Relaxed point defects in Ga3SSe2 (Cmcm)

Each is one defect in a periodic cell, named by the atoms that it adds and removes. Nearby atoms may have rearranged, and its site needn't be the most stable one. Unless it was free, the lattice is the bulk crystal's, which may come from another functional.

Ga in place of one S atom (Ga37S11Se24, charge -3), loosely relaxed in r2SCAN+rVV10:
72
Lattice="-11.0824 0 0 -5.5412 -9.6 0 0 0 15.9782" pbc="T T T"
Ga -5.481 -5.297 0.899
Se -14.765 -8.56 1.677
Se -7.404 -8.559 1.661
Se -12.889 -5.296 1.685
Se -9.277 -5.321 1.657
Se -7.403 -2.096 1.676
Se -3.653 -2.085 1.669
S -11.093 -8.522 1.755
S -11.073 -2.121 1.807
Ga -5.534 -7.077 2.569
Ga -7.043 -4.446 2.579
Ga -3.987 -4.406 2.651
Ga -12.902 -7.464 2.783
Ga -9.271 -7.475 2.772
Ga -11.061 -4.223 2.84
Ga -9.245 -1.071 2.836
Ga -1.805 -1.061 2.841
Ga -5.532 -1.019 2.78
Ga -5.528 -7.359 5.053
Ga -7.305 -4.292 5.058
Ga -3.723 -4.263 5.11
Ga -12.88 -7.48 5.221
Ga -9.271 -7.476 5.211
Ga -5.536 -1.002 5.221
Ga -11.058 -4.205 5.265
Ga -9.257 -1.075 5.257
Ga -1.787 -1.068 5.266
S -11.074 -8.519 6.294
S -5.522 -5.312 6.25
S -11.064 -2.117 6.342
Se -14.785 -8.497 6.386
Se -7.367 -8.486 6.378
Se -12.919 -5.325 6.401
Se -9.196 -5.328 6.389
Se -7.364 -2.141 6.392
Se -3.692 -2.105 6.412
Se -12.964 -7.494 9.561
Se -9.264 -7.496 9.564
Se -7.406 -4.301 9.612
Se -3.732 -4.305 9.616
Se -9.262 -1.093 9.6
Se -1.863 -1.097 9.594
S -5.571 -7.474 9.741
S -11.108 -4.275 9.696
S -5.572 -1.105 9.678
Ga -11.115 -8.616 10.733
Ga -14.839 -8.532 10.77
Ga -7.389 -8.538 10.761
Ga -5.57 -5.397 10.826
Ga -12.898 -5.346 10.768
Ga -9.32 -5.344 10.762
Ga -11.104 -2.208 10.773
Ga -7.371 -2.136 10.772
Ga -3.769 -2.129 10.768
Ga -11.116 -8.613 13.168
Ga -7.386 -8.557 13.19
Ga -14.842 -8.536 13.205
Ga -12.936 -5.29 13.2
Ga -9.311 -5.319 13.196
Ga -11.1 -2.208 13.204
Ga -7.38 -2.158 13.209
Ga -3.744 -2.181 13.204
Ga -5.565 -5.411 13.273
S -5.564 -1.093 14.228
Se -9.274 -7.497 14.346
S -5.58 -7.525 14.266
S -11.111 -4.286 14.256
Se -12.944 -7.485 14.351
Se -7.42 -4.302 14.428
Se -9.259 -1.092 14.383
Se -1.869 -1.103 14.368
Se -3.74 -4.31 14.486

Ga in place of one S atom (Ga37S11Se24, charge +2, atomic moments summing to 0.6 μB), relaxed in r2SCAN+rVV10:
72
Lattice="-11.0824 0 0 -5.5412 -9.6 0 0 0 15.9782" pbc="T T T"
Ga -5.689 -5.53 0.252
Se -14.763 -8.466 1.624
Se -7.314 -8.455 1.625
Se -12.946 -5.292 1.622
Se -9.127 -5.299 1.633
Se -7.315 -2.142 1.617
Se -3.674 -2.144 1.62
S -11.036 -8.495 1.67
S -11.035 -2.106 1.658
Ga -12.825 -7.468 2.769
Ga -9.252 -7.466 2.78
Ga -11.04 -4.154 2.766
Ga -9.248 -1.083 2.756
Ga -1.727 -1.088 2.768
Ga -5.5 -0.957 2.77
Ga -5.49 -7.399 2.901
Ga -7.24 -4.267 2.873
Ga -3.713 -4.255 2.886
Ga -12.814 -7.466 5.203
Ga -9.248 -7.464 5.207
Ga -11.03 -4.169 5.201
Ga -9.237 -1.066 5.192
Ga -1.739 -1.06 5.206
Ga -5.493 -0.953 5.201
Ga -7.256 -4.276 5.333
Ga -3.7 -4.268 5.338
Ga -5.485 -7.346 5.353
S -11.031 -8.496 6.293
S -11.028 -2.099 6.268
Se -14.705 -8.519 6.375
Se -7.357 -8.503 6.378
Se -12.853 -5.309 6.383
Se -9.199 -5.306 6.372
S -5.481 -5.297 6.416
Se -7.34 -2.076 6.372
Se -3.648 -2.07 6.375
Se -12.981 -7.508 9.638
Se -9.296 -7.505 9.615
Se -7.476 -4.284 9.59
Se -3.72 -4.283 9.579
Se -9.298 -1.108 9.626
Se -1.899 -1.112 9.641
S -5.602 -7.543 9.673
S -11.148 -4.304 9.726
S -5.605 -1.101 9.716
Ga -5.594 -5.431 10.619
Ga -11.131 -8.631 10.792
Ga -14.888 -8.545 10.775
Ga -7.407 -8.543 10.769
Ga -12.948 -5.344 10.781
Ga -9.348 -5.347 10.771
Ga -11.134 -2.233 10.8
Ga -7.4 -2.14 10.776
Ga -3.81 -2.142 10.777
Ga -5.586 -5.416 13.019
Ga -14.843 -8.562 13.218
Ga -11.138 -8.631 13.23
Ga -7.45 -8.56 13.205
Ga -12.916 -5.379 13.22
Ga -9.389 -5.381 13.208
Ga -11.142 -2.233 13.232
Ga -7.4 -2.08 13.214
Ga -3.819 -2.1 13.218
S -5.609 -7.45 14.216
S -11.147 -4.312 14.31
Se -7.41 -4.328 14.296
Se -3.794 -4.33 14.334
S -5.606 -1.097 14.322
Se -12.98 -7.512 14.409
Se -9.299 -7.509 14.409
Se -9.298 -1.105 14.415
Se -1.908 -1.104 14.398

Ga in place of one S atom (Ga37S11Se24, charge -2, atomic moments summing to 0.6 μB), loosely relaxed in r2SCAN+rVV10:
72
Lattice="-11.0824 0 0 -5.5412 -9.6 0 0 0 15.9782" pbc="T T T"
Ga -5.563 -5.372 0.858
Se -14.689 -8.588 1.666
S -11.004 -8.488 1.73
Se -7.31 -8.517 1.688
Se -12.937 -5.299 1.695
Se -9.181 -5.281 1.685
Se -3.669 -2.155 1.686
Se -7.376 -2.038 1.654
S -11.049 -2.12 1.768
Ga -5.345 -7.118 2.664
Ga -6.975 -4.289 2.651
Ga -12.828 -7.479 2.779
Ga -9.196 -7.446 2.783
Ga -4.043 -4.471 2.784
Ga -11.054 -4.212 2.809
Ga -9.238 -1.087 2.845
Ga -1.778 -1.082 2.813
Ga -5.5 -0.973 2.776
Ga -5.487 -7.37 5.134
Ga -7.274 -4.276 5.124
Ga -12.837 -7.482 5.221
Ga -9.234 -7.464 5.216
Ga -3.74 -4.289 5.211
Ga -11.051 -4.198 5.241
Ga -1.766 -1.082 5.246
Ga -5.512 -0.979 5.218
Ga -9.242 -1.081 5.267
S -11.031 -8.505 6.302
S -5.525 -5.33 6.337
S -11.052 -2.124 6.335
Se -14.733 -8.509 6.4
Se -7.341 -8.507 6.376
Se -12.899 -5.324 6.402
Se -9.188 -5.308 6.379
Se -7.336 -2.115 6.404
Se -3.676 -2.106 6.403
Se -12.98 -7.492 9.577
Se -9.291 -7.497 9.562
Se -7.443 -4.298 9.596
Se -3.755 -4.299 9.597
Se -9.299 -1.101 9.591
Se -1.895 -1.102 9.582
S -5.599 -7.496 9.71
S -11.144 -4.288 9.688
S -5.596 -1.097 9.683
Ga -11.133 -8.615 10.745
Ga -7.414 -8.545 10.748
Ga -9.348 -5.344 10.747
Ga -14.869 -8.538 10.754
Ga -5.599 -5.414 10.772
Ga -12.939 -5.34 10.76
Ga -11.142 -2.218 10.765
Ga -7.401 -2.134 10.754
Ga -3.795 -2.131 10.756
Ga -11.137 -8.613 13.183
Ga -7.415 -8.56 13.182
Ga -14.875 -8.546 13.191
Ga -5.601 -5.419 13.211
Ga -12.944 -5.33 13.193
Ga -9.356 -5.332 13.183
Ga -11.139 -2.214 13.2
Ga -7.406 -2.137 13.188
Ga -3.792 -2.141 13.192
S -5.608 -7.518 14.238
S -5.601 -1.091 14.244
S -11.146 -4.293 14.259
Se -12.981 -7.5 14.355
Se -9.292 -7.496 14.354
Se -7.46 -4.295 14.358
Se -3.755 -4.3 14.389
Se -9.289 -1.1 14.37
Se -1.906 -1.104 14.369

Se in place of one Ga atom (Ga35S12Se25, charge +1), loosely relaxed in r2SCAN+rVV10:
72
Lattice="-11.0824 0 0 -5.5412 -9.6 0 0 0 15.9782" pbc="T T T"
Se -14.783 -8.529 1.591
Se -7.438 -8.549 1.562
Se -12.805 -5.289 1.649
Se -9.329 -5.329 1.57
Se -7.316 -2.164 1.584
Se -3.517 -1.825 1.648
S -11.1 -8.483 1.693
S -5.855 -5.61 1.685
S -11.015 -2.081 1.717
Se -3.806 -4.226 2.451
Ga -5.596 -7.555 2.814
Ga -12.91 -7.528 2.793
Ga -9.28 -7.473 2.779
Ga -7.441 -4.326 2.76
Ga -10.992 -4.106 2.849
Ga -9.189 -1.085 2.777
Ga -5.55 -0.949 2.775
Ga -1.629 -0.979 2.879
Ga -3.692 -4.252 5.102
Ga -12.872 -7.52 5.215
Ga -9.256 -7.467 5.224
Ga -5.531 -7.489 5.224
Ga -7.39 -4.255 5.182
Ga -9.221 -1.072 5.234
Ga -5.555 -0.962 5.197
Ga -11.01 -4.149 5.264
Ga -1.689 -1.023 5.291
S -5.489 -5.303 6.075
S -11.062 -8.509 6.29
Se -12.935 -5.298 6.262
Se -3.664 -2.128 6.25
Se -14.749 -8.519 6.42
Se -9.215 -5.323 6.427
S -11.011 -2.1 6.356
Se -7.338 -2.129 6.397
Se -7.388 -8.489 6.465
Se -12.945 -7.478 9.608
Se -9.258 -7.486 9.624
Se -7.399 -4.288 9.611
Se -3.713 -4.289 9.596
Se -9.249 -1.085 9.615
Se -1.871 -1.092 9.613
S -5.558 -7.481 9.705
S -11.106 -4.29 9.696
S -5.56 -1.087 9.698
Ga -11.108 -8.615 10.775
Ga -14.841 -8.52 10.773
Ga -7.357 -8.527 10.771
Ga -5.552 -5.407 10.779
Ga -12.908 -5.32 10.774
Ga -9.304 -5.317 10.772
Ga -11.098 -2.214 10.767
Ga -7.357 -2.127 10.773
Ga -3.771 -2.134 10.773
Ga -11.102 -8.612 13.209
Ga -14.847 -8.524 13.208
Ga -7.36 -8.526 13.202
Ga -5.562 -5.414 13.216
Ga -12.906 -5.32 13.209
Ga -9.306 -5.322 13.207
Ga -11.092 -2.211 13.199
Ga -7.357 -2.125 13.207
Ga -3.766 -2.126 13.211
S -5.563 -7.492 14.28
S -11.105 -4.284 14.278
S -5.56 -1.084 14.287
Se -12.947 -7.481 14.372
Se -9.253 -7.487 14.366
Se -7.409 -4.285 14.372
Se -3.717 -4.286 14.391
Se -9.251 -1.088 14.37
Se -1.858 -1.089 14.358

Se in place of one Ga atom (Ga35S12Se25, charge -1), loosely relaxed in r2SCAN+rVV10:
72
Lattice="-11.0824 0 0 -5.5412 -9.6 0 0 0 15.9782" pbc="T T T"
Se -12.495 -5.469 1.17
Se -3.644 -2.043 1.396
Se -7.33 -8.495 1.589
Se -9.034 -5.285 1.647
S -11.012 -8.549 1.684
Se -14.767 -8.443 1.651
S -11.026 -2.081 1.675
Se -7.345 -2.099 1.652
S -5.398 -5.228 2.019
Ga -12.778 -7.336 2.637
Ga -11.077 -4.233 2.593
Ga -1.868 -1.141 2.638
Ga -9.24 -7.483 2.72
Ga -5.361 -1.042 2.679
Ga -9.252 -1.031 2.75
Ga -5.551 -7.415 2.851
Ga -7.296 -4.183 2.922
Se -3.661 -4.89 3.397
Ga -12.877 -7.422 5.084
Ga -11.146 -4.176 5.057
Ga -1.844 -1.113 5.092
Ga -5.548 -0.986 5.125
Ga -9.287 -7.474 5.155
Ga -9.295 -1.046 5.175
Ga -5.593 -7.397 5.272
Ga -7.397 -4.245 5.337
Ga -3.948 -4.337 5.674
S -11.099 -8.501 6.203
S -11.109 -2.12 6.187
Se -14.755 -8.478 6.332
Se -9.349 -5.303 6.336
Se -7.45 -8.585 6.355
Se -12.912 -5.309 6.395
Se -3.738 -2.067 6.426
Se -7.408 -2.044 6.397
S -5.753 -5.41 6.551
Se -12.948 -7.479 9.602
Se -9.26 -7.475 9.586
Se -7.416 -4.267 9.606
Se -3.714 -4.276 9.614
Se -9.254 -1.077 9.574
Se -1.868 -1.076 9.604
S -5.569 -7.482 9.693
S -11.105 -4.277 9.706
S -5.563 -1.076 9.704
Ga -11.097 -8.597 10.768
Ga -14.852 -8.524 10.756
Ga -7.375 -8.514 10.765
Ga -5.569 -5.404 10.759
Ga -12.901 -5.324 10.776
Ga -9.305 -5.321 10.767
Ga -11.094 -2.19 10.758
Ga -7.372 -2.108 10.766
Ga -3.764 -2.109 10.78
Ga -11.091 -8.601 13.202
Ga -14.844 -8.523 13.188
Ga -7.371 -8.512 13.199
Ga -5.548 -5.397 13.188
Ga -12.9 -5.317 13.21
Ga -9.292 -5.317 13.199
Ga -11.085 -2.18 13.183
Ga -7.363 -2.109 13.197
Ga -3.756 -2.119 13.219
S -11.088 -4.257 14.237
Se -12.949 -7.491 14.345
S -5.56 -7.475 14.25
S -5.564 -1.077 14.264
Se -9.255 -7.47 14.376
Se -7.391 -4.274 14.354
Se -3.712 -4.286 14.371
Se -9.247 -1.072 14.368
Se -1.847 -1.073 14.354

Se in place of one Ga atom (Ga35S12Se25, charge -3), loosely relaxed in r2SCAN+rVV10:
72
Lattice="-11.0824 0 0 -5.5412 -9.6 0 0 0 15.9782" pbc="T T T"
S -5.822 -5.522 1.184
Se -3.678 -1.843 1.165
Se -12.839 -5.347 1.317
Se -14.77 -8.512 1.644
Se -7.355 -8.551 1.714
S -11.104 -8.51 1.723
Se -9.218 -5.267 1.678
S -11.099 -2.131 1.726
Se -7.34 -2.148 1.686
Ga -9.293 -7.455 2.701
Ga -12.869 -7.297 2.655
Ga -5.521 -7.185 2.655
Ga -7.023 -4.384 2.711
Ga -11.21 -4.288 2.659
Ga -1.966 -1.199 2.671
Ga -9.281 -1.095 2.736
Ga -5.345 -1.084 2.672
Se -4.121 -4.112 3.577
Ga -9.316 -7.464 5.128
Ga -12.898 -7.387 5.114
Ga -5.538 -7.256 5.115
Ga -7.252 -4.37 5.146
Ga -11.184 -4.225 5.116
Ga -1.915 -1.153 5.131
Ga -9.297 -1.081 5.14
Ga -5.438 -1.03 5.126
Ga -3.839 -4.237 5.788
S -11.12 -8.5 6.195
Se -7.384 -8.523 6.222
S -11.116 -2.123 6.184
Se -7.363 -2.135 6.238
Se -14.791 -8.496 6.265
Se -9.287 -5.303 6.288
Se -12.875 -5.354 6.549
S -5.699 -5.418 6.594
Se -3.714 -1.934 6.663
Se -12.937 -7.476 9.636
Se -9.252 -7.482 9.608
Se -7.411 -4.277 9.632
Se -9.246 -1.076 9.572
Se -1.852 -1.071 9.645
S -11.101 -4.284 9.747
Se -3.714 -4.277 9.67
S -5.562 -7.479 9.753
S -5.555 -1.071 9.759
Ga -11.089 -8.586 10.816
Ga -14.833 -8.536 10.785
Ga -7.374 -8.513 10.812
Ga -5.573 -5.398 10.823
Ga -12.899 -5.326 10.828
Ga -9.298 -5.33 10.805
Ga -11.073 -2.19 10.785
Ga -7.38 -2.112 10.783
Ga -3.749 -2.106 10.827
Ga -14.826 -8.534 13.219
Ga -7.374 -8.514 13.246
Ga -9.304 -5.327 13.245
Ga -11.071 -2.181 13.212
Ga -7.381 -2.115 13.21
Ga -11.087 -8.579 13.252
Ga -5.566 -5.393 13.256
Ga -12.904 -5.313 13.265
Ga -3.75 -2.115 13.264
S -5.548 -7.495 14.268
S -11.092 -4.256 14.285
S -5.58 -1.073 14.273
Se -12.949 -7.483 14.406
Se -9.247 -7.472 14.444
Se -7.422 -4.258 14.388
Se -3.717 -4.279 14.418
Se -9.243 -1.077 14.411
Se -1.83 -1.078 14.39

Se in place of one Ga atom (Ga35S12Se25, charge -2, atomic moments summing to 0.6 μB), relaxed in r2SCAN+rVV10:
72
Lattice="-11.0824 0 0 -5.5412 -9.6 0 0 0 15.9782" pbc="T T T"
S -5.859 -5.547 1.21
Se -12.806 -5.37 1.327
Se -14.772 -8.52 1.634
Se -3.643 -2.135 1.556
Se -7.399 -8.6 1.658
S -11.078 -8.545 1.702
Se -9.254 -5.291 1.653
S -11.071 -2.119 1.736
Se -7.329 -2.148 1.661
Ga -12.864 -7.323 2.647
Ga -5.559 -7.249 2.632
Ga -9.29 -7.471 2.712
Ga -7.145 -4.403 2.677
Ga -11.206 -4.274 2.679
Ga -9.249 -1.095 2.749
Ga -5.426 -1.032 2.746
Ga -1.842 -1.148 2.783
Se -4.18 -4.193 3.475
Ga -9.295 -7.454 5.142
Ga -12.88 -7.38 5.106
Ga -5.523 -7.262 5.101
Ga -7.252 -4.335 5.124
Ga -11.134 -4.188 5.133
Ga -9.26 -1.069 5.162
Ga -1.804 -1.071 5.221
Ga -5.472 -0.983 5.184
Ga -3.753 -4.16 5.718
S -11.108 -8.467 6.222
S -11.057 -2.11 6.249
Se -14.774 -8.472 6.26
Se -7.358 -8.459 6.286
Se -9.253 -5.291 6.291
Se -7.352 -2.133 6.284
S -5.616 -5.357 6.495
Se -12.852 -5.325 6.512
Se -3.677 -1.905 6.62
Se -12.949 -7.471 9.622
Se -9.269 -7.478 9.601
Se -7.418 -4.274 9.622
Se -3.723 -4.277 9.646
Se -9.261 -1.076 9.584
Se -1.86 -1.07 9.635
S -5.573 -7.477 9.732
S -11.116 -4.277 9.736
S -5.571 -1.071 9.733
Ga -11.106 -8.591 10.797
Ga -14.846 -8.526 10.774
Ga -7.384 -8.508 10.793
Ga -5.579 -5.399 10.804
Ga -12.912 -5.322 10.813
Ga -9.311 -5.323 10.787
Ga -11.091 -2.191 10.787
Ga -7.384 -2.11 10.779
Ga -3.765 -2.106 10.797
Ga -11.101 -8.592 13.236
Ga -14.847 -8.535 13.207
Ga -7.387 -8.517 13.227
Ga -5.578 -5.398 13.24
Ga -9.317 -5.321 13.226
Ga -11.095 -2.189 13.217
Ga -7.382 -2.117 13.21
Ga -3.772 -2.124 13.233
Ga -12.916 -5.32 13.251
S -5.565 -7.496 14.261
S -11.107 -4.262 14.279
S -5.578 -1.079 14.28
Se -12.963 -7.493 14.388
Se -9.262 -7.472 14.415
Se -7.432 -4.264 14.377
Se -3.73 -4.279 14.399
Se -9.257 -1.08 14.399
Se -1.869 -1.081 14.382

S in place of one Ga atom (Ga35S13Se24, charge +1), loosely relaxed in r2SCAN+rVV10:
72
Lattice="-11.0824 0 0 -5.5412 -9.6 0 0 0 15.9782" pbc="T T T"
Se -9.207 -5.304 1.545
Se -7.331 -2.076 1.494
Se -3.704 -2.092 1.496
Se -12.915 -5.294 1.553
S -11.079 -8.465 1.715
S -5.518 -5.335 1.681
S -11.057 -2.122 1.668
Se -7.259 -8.517 1.804
Se -14.935 -8.42 1.806
Ga -7.24 -4.279 2.645
Ga -3.806 -4.283 2.654
Ga -11.055 -4.207 2.729
Ga -9.192 -1.184 2.718
Ga -1.836 -1.23 2.747
Ga -5.514 -0.987 2.726
Ga -9.319 -7.359 2.817
Ga -12.826 -7.349 2.833
S -5.548 -8.392 3.303
Ga -7.384 -4.215 5.082
Ga -3.669 -4.224 5.089
Ga -9.307 -7.406 5.24
Ga -11.064 -4.192 5.18
Ga -9.232 -1.138 5.153
Ga -1.792 -1.148 5.178
Ga -5.517 -0.982 5.169
Ga -12.818 -7.409 5.256
Ga -5.529 -7.374 5.585
S -5.537 -5.234 6.17
S -11.049 -2.108 6.244
Se -14.703 -8.558 6.349
S -11.059 -8.511 6.287
Se -7.435 -8.555 6.358
Se -12.925 -5.26 6.384
Se -9.207 -5.266 6.378
Se -7.344 -2.111 6.362
Se -3.696 -2.118 6.364
Se -12.946 -7.487 9.598
Se -9.255 -7.485 9.602
Se -7.4 -4.283 9.604
Se -3.71 -4.287 9.608
Se -9.25 -1.086 9.594
Se -1.858 -1.086 9.601
S -5.562 -7.481 9.688
S -11.102 -4.288 9.706
S -5.561 -1.084 9.704
Ga -11.101 -8.607 10.768
Ga -14.846 -8.525 10.757
Ga -7.361 -8.525 10.76
Ga -5.557 -5.406 10.771
Ga -12.902 -5.332 10.771
Ga -9.297 -5.323 10.769
Ga -11.093 -2.207 10.766
Ga -7.363 -2.125 10.77
Ga -3.759 -2.122 10.766
Ga -11.098 -8.608 13.21
Ga -14.848 -8.518 13.193
Ga -7.352 -8.522 13.194
Ga -5.56 -5.409 13.208
Ga -12.903 -5.328 13.208
Ga -9.297 -5.324 13.208
Ga -11.095 -2.209 13.205
Ga -7.363 -2.127 13.204
Ga -3.754 -2.123 13.202
S -5.56 -7.487 14.271
S -11.1 -4.287 14.271
S -5.558 -1.086 14.263
Se -12.953 -7.494 14.378
Se -9.241 -7.495 14.377
Se -7.404 -4.284 14.368
Se -3.711 -4.286 14.364
Se -9.254 -1.075 14.366
Se -1.856 -1.076 14.366

S in place of one Ga atom (Ga35S13Se24, charge -1), loosely relaxed in r2SCAN+rVV10:
72
Lattice="-11.0824 0 0 -5.5412 -9.6 0 0 0 15.9782" pbc="T T T"
Se -12.525 -5.434 1.187
Se -3.649 -2.082 1.438
Se -7.333 -8.486 1.582
Se -9.024 -5.276 1.649
Se -7.341 -2.097 1.639
S -11.021 -8.524 1.686
Se -14.768 -8.44 1.654
S -11.02 -2.072 1.675
S -5.342 -5.22 2.126
Ga -12.795 -7.303 2.639
Ga -11.08 -4.225 2.594
Ga -1.865 -1.135 2.633
Ga -9.241 -7.473 2.72
Ga -5.368 -1.023 2.667
Ga -9.243 -1.029 2.753
Ga -5.556 -7.437 2.863
Ga -7.297 -4.163 2.932
S -3.733 -4.92 3.401
Ga -12.882 -7.423 5.082
Ga -11.148 -4.176 5.056
Ga -1.834 -1.109 5.083
Ga -5.564 -0.982 5.107
Ga -9.285 -7.477 5.156
Ga -9.293 -1.048 5.181
Ga -5.595 -7.422 5.281
Ga -7.406 -4.236 5.342
Ga -3.936 -4.367 5.576
S -11.103 -8.501 6.198
S -11.109 -2.12 6.189
Se -14.752 -8.483 6.346
Se -9.352 -5.307 6.338
Se -7.454 -8.593 6.367
Se -12.927 -5.309 6.376
Se -3.743 -2.103 6.358
Se -7.406 -2.04 6.406
S -5.731 -5.405 6.51
Se -12.946 -7.48 9.603
Se -9.257 -7.476 9.59
Se -7.412 -4.269 9.602
Se -3.711 -4.278 9.613
Se -9.252 -1.078 9.578
Se -1.868 -1.079 9.601
S -5.568 -7.482 9.692
S -11.102 -4.277 9.708
S -5.561 -1.077 9.704
Ga -11.097 -8.598 10.769
Ga -14.85 -8.524 10.756
Ga -7.371 -8.517 10.765
Ga -5.566 -5.404 10.758
Ga -12.899 -5.324 10.777
Ga -9.301 -5.319 10.768
Ga -11.094 -2.19 10.759
Ga -7.368 -2.111 10.766
Ga -3.763 -2.112 10.781
Ga -11.091 -8.601 13.203
Ga -14.838 -8.522 13.189
Ga -7.369 -8.513 13.199
Ga -5.545 -5.398 13.188
Ga -12.898 -5.315 13.212
Ga -9.29 -5.318 13.2
Ga -11.086 -2.183 13.185
Ga -7.36 -2.108 13.198
Ga -3.753 -2.121 13.221
S -5.557 -7.476 14.25
S -11.085 -4.259 14.241
S -5.56 -1.077 14.267
Se -12.946 -7.487 14.351
Se -9.254 -7.471 14.376
Se -7.388 -4.274 14.353
Se -3.711 -4.286 14.376
Se -9.247 -1.073 14.366
Se -1.847 -1.073 14.358

S in place of one Ga atom (Ga35S13Se24, charge -3), loosely relaxed in r2SCAN+rVV10:
72
Lattice="-11.0824 0 0 -5.5412 -9.6 0 0 0 15.9782" pbc="T T T"
Se -14.504 -8.678 1.144
S -5.604 -5.018 1.213
Se -7.266 -8.471 1.544
S -10.975 -8.545 1.64
Se -9.27 -5.324 1.613
Se -13.002 -5.373 1.717
Se -3.624 -2.255 1.683
S -11.073 -2.11 1.687
Se -7.411 -2.128 1.708
Ga -12.928 -7.665 2.631
Ga -7.215 -4.381 2.62
Ga -1.83 -0.968 2.622
Ga -9.302 -0.885 2.64
Ga -9.128 -7.561 2.651
Ga -11.122 -4.185 2.729
Ga -5.435 -1.034 2.658
Ga -4.074 -4.878 2.871
S -4.71 -7.103 3.644
Ga -12.93 -7.561 5.085
Ga -9.214 -7.465 5.093
Ga -7.249 -4.33 5.095
Ga -11.077 -4.162 5.139
Ga -1.734 -0.989 5.075
Ga -9.288 -0.948 5.104
Ga -5.477 -0.933 5.096
Ga -3.823 -4.199 5.192
Ga -5.316 -7.23 5.712
S -11.01 -8.479 6.214
Se -12.942 -5.339 6.232
S -11.052 -2.08 6.201
Se -7.368 -2.097 6.19
Se -9.217 -5.296 6.275
Se -3.627 -2.023 6.322
Se -7.327 -8.461 6.374
Se -14.59 -8.618 6.638
S -5.568 -5.101 6.569
Se -12.968 -7.493 9.639
Se -9.285 -7.503 9.61
Se -7.438 -4.292 9.63
Se -3.746 -4.288 9.623
Se -9.289 -1.105 9.636
Se -1.902 -1.094 9.615
S -11.131 -4.295 9.69
S -5.599 -1.102 9.725
S -5.59 -7.5 9.762
Ga -11.122 -8.624 10.799
Ga -14.861 -8.544 10.814
Ga -7.408 -8.547 10.807
Ga -5.59 -5.407 10.811
Ga -12.927 -5.321 10.777
Ga -9.342 -5.339 10.779
Ga -11.147 -2.229 10.788
Ga -7.399 -2.14 10.809
Ga -3.793 -2.131 10.802
Ga -11.119 -8.619 13.236
Ga -7.401 -8.551 13.247
Ga -12.929 -5.322 13.2
Ga -9.345 -5.34 13.217
Ga -11.144 -2.223 13.219
Ga -7.4 -2.145 13.242
Ga -3.79 -2.135 13.245
Ga -14.869 -8.542 13.254
Ga -5.586 -5.408 13.251
S -5.598 -7.497 14.284
S -11.139 -4.298 14.283
S -5.598 -1.098 14.301
Se -12.961 -7.475 14.372
Se -9.282 -7.491 14.401
Se -7.457 -4.304 14.391
Se -3.723 -4.297 14.395
Se -9.296 -1.115 14.394
Se -1.896 -1.106 14.412

S in place of one Ga atom (Ga35S13Se24, charge -5), loosely relaxed in r2SCAN+rVV10:
72
Lattice="-11.0824 0 0 -5.5412 -9.6 0 0 0 15.9782" pbc="T T T"
Se -14.509 -8.694 1.176
S -5.619 -5.046 1.265
Se -7.258 -8.49 1.596
Se -9.28 -5.339 1.638
S -10.961 -8.581 1.656
Se -3.634 -2.282 1.715
S -11.085 -2.127 1.718
Se -7.42 -2.142 1.737
Se -13.016 -5.39 1.753
Ga -12.901 -7.702 2.62
Ga -9.126 -7.575 2.676
Ga -7.228 -4.393 2.655
Ga -5.441 -1.064 2.693
Ga -1.844 -0.992 2.65
Ga -9.311 -0.893 2.666
Ga -11.129 -4.203 2.755
Ga -4.096 -4.925 2.911
S -4.691 -7.145 3.728
Ga -13.009 -7.58 5.068
Ga -9.237 -7.483 5.113
Ga -7.257 -4.349 5.127
Ga -9.303 -0.963 5.13
Ga -1.748 -1.012 5.092
Ga -5.489 -0.946 5.123
Ga -11.099 -4.183 5.159
Ga -3.84 -4.214 5.212
Ga -5.328 -7.254 5.794
S -11.037 -8.489 6.212
Se -12.966 -5.365 6.237
S -11.068 -2.103 6.219
Se -7.38 -2.116 6.211
Se -9.235 -5.309 6.288
Se -3.639 -2.043 6.341
Se -7.351 -8.49 6.391
S -5.573 -5.109 6.6
Se -14.593 -8.654 6.68
Se -9.189 -7.448 9.534
Se -7.424 -4.351 9.546
Se -12.888 -7.449 9.582
Se -9.275 -1.106 9.617
Se -1.877 -1.066 9.632
S -5.51 -7.537 9.744
S -11.14 -4.265 9.678
Se -3.744 -4.294 9.653
S -5.557 -1.091 9.673
Ga -11.04 -8.575 10.708
Ga -7.293 -8.451 10.749
Ga -5.608 -5.529 10.745
Ga -9.327 -5.318 10.725
Ga -7.371 -2.191 10.711
Ga -12.909 -5.352 10.763
Ga -11.093 -2.194 10.765
Ga -3.78 -2.113 10.764
Ga -13.801 -9.1 11.34
Ga -11.3 -8.599 13.107
Ga -7.473 -1.961 13.106
Ga -7.467 -8.455 13.19
Ga -15.065 -8.367 13.248
Ga -5.693 -5.373 13.189
Ga -12.954 -5.31 13.186
Ga -9.367 -5.295 13.173
Ga -11.156 -2.173 13.188
Ga -3.831 -2.087 13.188
S -11.169 -4.249 14.25
S -5.636 -1.047 14.227
Se -9.361 -7.44 14.331
Se -3.783 -4.26 14.313
Se -7.522 -4.196 14.318
Se -1.935 -1.05 14.339
Se -12.985 -7.399 14.414
S -5.772 -7.383 14.389
Se -9.361 -1.076 14.391
